Relaxed crystal structures

TmBi2O4I (P4/mmm), relaxed in PBE:
{"group": "P4/mmm", "cell": {"a": 3.916, "c": 9.739}, "sites": [["Tm", "1a", 0, 0, 0], ["Bi", "2h", 0.5, 0.5, 0.2533], ["O", "4i", 0, 0.5, 0.1384], ["I", "1b", 0, 0, 0.5]]}

Cs4I2O9 (P-6m2), no spin, relaxed in PBE:
{"group": "P-6m2", "cell": {"a": 6.621, "c": 9.041}, "sites": [["Cs", "1b", 0, 0, 0.5], ["Cs", "2i", "2/3", "1/3", 0.2631], ["Cs", "1a", 0, 0, 0], ["I", "2h", "1/3", "2/3", 0.3354], ["O", "3k", 0.4598, 0.5402, 0.5], ["O", "6n", 0.1919, 0.8081, 0.2411]]}
